Relaxed structures: Fm-3m NbN(100) on Pnma CaSc2O4(001)

3 cells of NbN(100) on 1 of CaSc2O4(001), with [011] along [010]; the film is strained by +0.8% and +0.8% in the plane and +0.0% along its normal. The learned potential PET-MAD placed the film on the substrate, for up to three pairs of terminations. DFT then relaxed up to 6 Å on each side of the interface, with the rest of the substrate held and the rest of the film rigid, and the same atoms of each slab alone.

The interface (8 Ca, 18 N, 18 Nb, 32 O and 16 Sc atoms), relaxed in r2SCAN+rVV10:
92
Lattice="3.1395 0 0 0 9.4215 0 0 0 48" pbc="T T F"
O 2.358 0.22 7.005
O 0.786 6.764 7.586
Ca 2.357 2.308 7.762
Sc 0.788 8.822 7.918
O 0.786 4.053 8.116
Sc 2.356 5.635 8.064
O 0.786 1.339 9.111
O 2.355 8.338 9.536
O 2.356 5.462 10.055
Sc 2.356 0.749 10.458
Sc 0.787 4.044 10.466
Ca 0.785 7.195 10.85
O 2.355 2.816 11.144
O 0.786 0.238 11.669
O 0.785 4.907 12.358
O 2.355 7.46 12.84
Ca 0.785 2.409 13.056
Sc 0.785 8.754 13.511
Sc 2.355 5.465 13.567
O 2.355 0.754 13.912
O 2.355 3.539 14.495
O 0.785 5.883 15.017
O 0.785 8.667 15.6
Sc 0.785 3.957 15.945
Sc 2.355 0.668 16.001
Ca 2.355 7.013 16.456
O 0.785 1.962 16.672
O 2.355 4.515 17.154
O 2.355 9.226 17.909
O 0.785 6.673 18.392
Ca 2.355 2.302 18.608
Sc 2.355 5.378 19.062
Sc 0.785 8.667 19.119
O 0.785 3.956 19.463
O 0.785 1.172 20.047
O 2.355 8.25 20.569
O 2.355 5.465 21.152
Sc 2.355 0.754 21.496
Sc 0.785 4.043 21.553
Ca 0.785 7.119 22.007
O 2.355 2.749 22.223
O 0.785 0.196 22.706
O 0.82 4.948 23.377
O 2.334 7.505 23.944
Ca 0.801 2.388 24.151
Sc 2.4 5.462 24.566
Sc 0.725 8.762 24.647
O 2.279 0.711 25.107
O 2.422 3.557 25.478
O 0.845 5.929 25.935
O 0.655 8.682 26.914
Sc 0.98 3.981 26.969
Sc 2.17 0.732 27.228
Ca 2.311 6.936 27.334
O 0.595 2.022 27.63
O 2.606 4.806 27.944
N 1.976 0.4 29.528
N 1.748 6.778 29.71
Nb 0.407 1.892 29.957
N 1.721 3.514 30.024
Nb 3.05 5.123 30.015
Nb 0.394 8.385 30.009
Nb 1.735 0.446 31.896
Nb 1.707 6.617 31.953
N 0.159 2.023 32.112
Nb 1.735 3.657 32.145
N 0.152 8.242 32.078
N 0.169 5.155 32.229
N 1.78 0.359 34.155
N 1.807 6.675 34.208
N 1.785 3.499 34.312
Nb 0.22 1.874 34.441
Nb 0.249 5.095 34.424
Nb 0.241 8.214 34.422
Nb 1.506 0.659 36.495
N 3.076 2.229 36.495
Nb 1.506 3.8 36.495
N 3.076 5.37 36.495
Nb 1.506 6.94 36.495
N 3.076 8.51 36.495
N 1.51 0.664 38.654
N 1.51 3.805 38.654
N 1.51 6.945 38.654
Nb 3.079 2.233 38.828
Nb 3.079 5.373 38.828
Nb 3.079 8.514 38.828
Nb 1.512 0.662 40.751
Nb 1.512 3.802 40.751
Nb 1.512 6.943 40.751
N 3.084 2.233 41.022
N 3.084 5.374 41.022
N 3.084 8.514 41.022

The strained slab of Fm-3m NbN(100) alone (18 N and 18 Nb atoms), relaxed in r2SCAN+rVV10:
36
Lattice="3.1395 0 0 0 9.4215 0 0 0 25.6" pbc="T T F"
N 2.177 0.777 7.11
N 2.175 3.917 7.113
N 2.176 7.058 7.117
Nb 0.61 2.349 7.456
Nb 0.609 5.489 7.458
Nb 0.615 8.634 7.457
Nb 2.039 0.752 9.412
Nb 2.039 3.894 9.415
Nb 2.037 7.033 9.416
N 0.467 2.323 9.568
N 0.466 5.463 9.57
N 0.466 8.603 9.569
N 2.178 0.78 11.621
N 2.178 3.92 11.622
N 2.178 7.061 11.624
Nb 0.653 2.351 11.85
Nb 0.653 5.492 11.85
Nb 0.653 8.634 11.85
Nb 1.761 0.734 13.898
N 0.191 2.304 13.898
Nb 1.761 3.875 13.898
N 0.191 5.445 13.898
Nb 1.761 7.015 13.898
N 0.191 8.585 13.898
N 1.765 0.74 16.057
N 1.765 3.88 16.057
N 1.765 7.021 16.057
Nb 0.194 2.308 16.232
Nb 0.194 5.449 16.232
Nb 0.194 8.589 16.232
Nb 1.766 0.737 18.154
Nb 1.766 3.877 18.154
Nb 1.766 7.018 18.154
N 0.2 2.309 18.425
N 0.2 5.449 18.425
N 0.2 8.59 18.425
